Relaxed structures: P-3m1 Ho2O2Se(01-11) on Pnma TlF3(010)

2 cells of Ho2O2Se(01-11) on 2 of TlF3(010), with [2-1-10] along [101]; the film is strained by +0.5% and −1.8% in the plane and +0.5% along its normal. The learned potential PET-MAD placed the film on the substrate, for up to three pairs of terminations. DFT then relaxed up to 6 Å on each side of the interface, with the rest of the substrate held and the rest of the film rigid, and the same atoms of each slab alone.

The interface (72 F, 28 Ho, 28 O, 14 Se and 24 Tl atoms), relaxed in r2SCAN+rVV10:
166
Lattice="4.6944 5.9788 0 -4.6944 5.9788 0 0 0 53.76" pbc="T T F"
F -1.508 3.962 6.667
F -0.833 6.951 6.67
F 3.861 6.951 6.67
F -1.508 9.941 6.667
F 0.702 3.237 7.788
F -3.046 6.227 7.783
F 1.648 6.227 7.783
F 0.702 9.216 7.788
Tl -0.268 5.233 7.936
Tl -2.074 8.223 7.934
Tl 2.62 8.223 7.934
Tl -0.268 11.211 7.936
F -0.758 0.983 9.271
F -1.59 3.977 9.27
F 3.105 3.977 9.27
F -0.758 6.962 9.271
F 0.74 5.021 10.135
F -3.085 8.013 10.135
F 1.609 8.013 10.135
F 0.74 11 10.135
Tl 0.202 0.774 11.434
F -0.571 2.785 11.449
Tl -2.548 3.764 11.434
Tl 2.146 3.764 11.434
Tl 0.202 6.753 11.434
F -0.571 8.764 11.449
F -1.775 5.774 11.451
F 2.919 5.774 11.451
F 0.709 4.99 12.709
F -3.056 7.98 12.709
F 1.638 7.98 12.709
F 0.709 10.969 12.709
F -0.709 0.988 13.628
F -1.638 3.978 13.628
F 3.056 3.978 13.628
F -0.709 6.967 13.628
F 0.565 3.172 14.908
Tl -0.199 5.199 14.908
F -2.912 6.162 14.908
F 1.782 6.162 14.908
Tl -2.148 8.188 14.908
Tl 2.546 8.188 14.908
F 0.565 9.151 14.908
Tl -0.199 11.178 14.908
F -0.709 0.988 16.188
F -1.638 3.978 16.188
F 3.056 3.978 16.188
F -0.709 6.967 16.188
F 0.709 4.99 17.107
F -3.056 7.98 17.107
F 1.638 7.98 17.107
F 0.709 10.969 17.107
Tl 0.199 0.78 18.386
F -0.565 2.807 18.386
Tl -2.546 3.769 18.386
Tl 2.148 3.769 18.386
F -1.782 5.796 18.386
F 2.912 5.796 18.386
Tl 0.199 6.758 18.386
F -0.565 8.785 18.386
F 0.709 4.99 19.666
F -3.056 7.98 19.666
F 1.638 7.98 19.666
F 0.709 10.969 19.666
F -0.709 0.988 20.585
F -1.638 3.978 20.585
F 3.056 3.978 20.585
F -0.709 6.967 20.585
F 0.539 3.145 21.804
Tl -0.211 5.176 21.831
F -2.876 6.148 21.844
Tl 2.538 8.165 21.8
Tl -2.171 8.197 21.865
F 0.609 9.166 21.874
Tl -0.188 11.178 21.858
F 1.787 6.126 21.973
F -0.536 7.071 23.058
F -1.615 3.87 23.157
F 3.834 6.947 23.287
F -1.507 9.836 23.319
F 1.533 1.977 23.983
F -3.936 5.135 23.963
F 0.659 4.705 24.051
F 1.624 8.14 24.205
F -1.593 5.858 24.918
Tl 0.379 6.636 25.077
Tl -2.502 3.973 25.276
Tl -0.219 0.542 25.435
Tl 2.159 3.399 25.453
F 2.399 5.737 25.536
F -0.572 2.837 25.984
F -0.086 10.064 26.023
F -3.05 7.114 26.374
F -0.786 7.835 26.591
F 1.623 7.774 26.893
F 0.069 5.503 26.964
O -2.457 4.41 27.366
Se 2.037 3.519 28.088
Se 4.311 6.295 28.193
Ho -1.915 6.476 28.198
Ho 0.348 9.361 28.182
Ho -0.852 3.183 28.276
Ho 1.38 6.304 28.613
O -0.285 7.542 29.197
O -0.539 5.012 29.302
O 2.122 8.414 29.297
O -2.463 6.688 30.413
O 0.006 9.851 30.436
Ho -1.813 8.717 31.071
Ho -4.286 5.846 31.211
Se -0.096 2.674 31.285
Se 2.168 5.634 31.256
Ho -0.79 5.506 31.355
Ho 1.581 8.537 31.357
O -2.671 4.592 32.184
O -0.322 7.578 32.178
O -4.606 6.072 33.378
O -2.259 9.061 33.378
Ho 0.497 2.19 34.13
Ho 2.844 5.179 34.13
Se -0.082 4.999 34.241
Se 2.265 7.989 34.241
Ho -3.007 4.82 34.352
Ho -0.66 7.81 34.352
O -2.601 6.916 35.101
O -0.254 9.905 35.101
O 0.138 2.446 36.342
O 2.485 5.436 36.342
Ho 0.547 4.543 37.094
Ho 2.894 7.533 37.094
Se -2.379 4.363 37.206
Se -0.032 7.353 37.206
Ho -2.957 7.174 37.317
Ho -0.609 10.163 37.317
O -0.204 0.301 38.066
O 2.143 3.291 38.066
O 0.188 4.8 39.307
O 2.535 7.789 39.307
Ho -1.75 3.907 40.059
Ho 0.597 6.897 40.059
Se -2.329 6.717 40.171
Se 0.018 9.706 40.171
Ho 1.788 3.548 40.282
Ho 4.135 6.538 40.282
O -0.154 2.654 41.031
O 2.194 5.644 41.031
O -2.095 4.14 42.292
O 0.252 7.13 42.292
Ho -1.692 6.233 43.01
Ho 0.655 9.222 43.01
Se 0.058 0.101 43.132
Se 2.405 3.09 43.132
Ho -0.505 2.918 43.321
Ho 1.842 5.907 43.321
O -0.103 5.012 44.074
O 2.244 8.001 44.074
O -2.109 6.532 45.164
O 0.238 9.521 45.164
Ho -4.025 5.617 45.907
Ho -1.678 8.607 45.907
Ho -0.545 5.327 46.28
Ho 1.802 8.316 46.28
Se 0.126 2.44 46.423
Se 2.473 5.43 46.423
O -2.495 4.434 46.883
O -0.148 7.423 46.883

The strained slab of P-3m1 Ho2O2Se(01-11) alone (28 Ho, 28 O and 14 Se atoms), relaxed in r2SCAN+rVV10:
70
Lattice="4.6944 5.9788 0 -4.6944 5.9788 0 0 0 33.6" pbc="T T F"
O -2.297 4.294 7.231
O 0.05 7.283 7.231
Se -0.214 0.301 7.667
Se 2.133 3.29 7.667
Ho -1.881 6.375 7.809
Ho 0.466 9.364 7.809
Ho -0.761 3.106 8.171
Ho 1.586 6.095 8.171
O -0.325 5.176 8.899
O 2.022 8.166 8.899
O -2.328 6.696 9.988
O 0.019 9.685 9.988
Ho -4.27 5.796 10.713
Ho -1.923 8.785 10.713
Se -0.144 2.638 10.907
Se 2.203 5.627 10.907
Ho -0.745 5.479 11.03
Ho 1.602 8.469 11.03
O -2.687 4.579 11.736
O -0.34 7.569 11.736
O 0.064 0.084 12.972
O 2.411 3.074 12.972
Ho 0.473 2.181 13.724
Ho 2.82 5.171 13.724
Se -0.106 4.991 13.835
Se 2.241 7.98 13.835
Ho -3.031 4.812 13.946
Ho -0.683 7.801 13.946
O -2.625 6.907 14.696
O -0.278 9.897 14.696
O 0.114 2.438 15.937
O 2.461 5.427 15.937
Ho 0.523 4.535 16.689
Ho 2.87 7.524 16.689
Se -2.403 4.355 16.8
Se -0.056 7.344 16.8
Ho -2.981 7.165 16.911
Ho -0.634 10.154 16.911
O -0.228 0.292 17.66
O 2.119 3.282 17.66
O 0.164 4.791 18.902
O 2.511 7.78 18.902
Ho -1.774 3.898 19.654
Ho 0.573 6.888 19.654
Se -2.353 6.708 19.765
Se -0.006 9.697 19.765
Ho 1.764 3.539 19.876
Ho 4.111 6.529 19.876
O -0.178 2.646 20.625
O 2.17 5.635 20.625
O -2.119 4.132 21.886
O 0.228 7.121 21.886
Ho -1.716 6.224 22.604
Ho 0.631 9.214 22.604
Se 0.034 0.092 22.726
Se 2.381 3.081 22.726
Ho -0.529 2.909 22.915
Ho 1.818 5.898 22.915
O -0.127 5.003 23.668
O 2.22 7.992 23.668
O -2.133 6.523 24.759
O 0.214 9.512 24.759
Ho -4.049 5.609 25.502
Ho -1.702 8.598 25.502
Ho -0.569 5.318 25.874
Ho 1.778 8.308 25.874
Se 0.102 2.432 26.018
Se 2.45 5.421 26.018
O -2.519 4.425 26.477
O -0.172 7.415 26.477
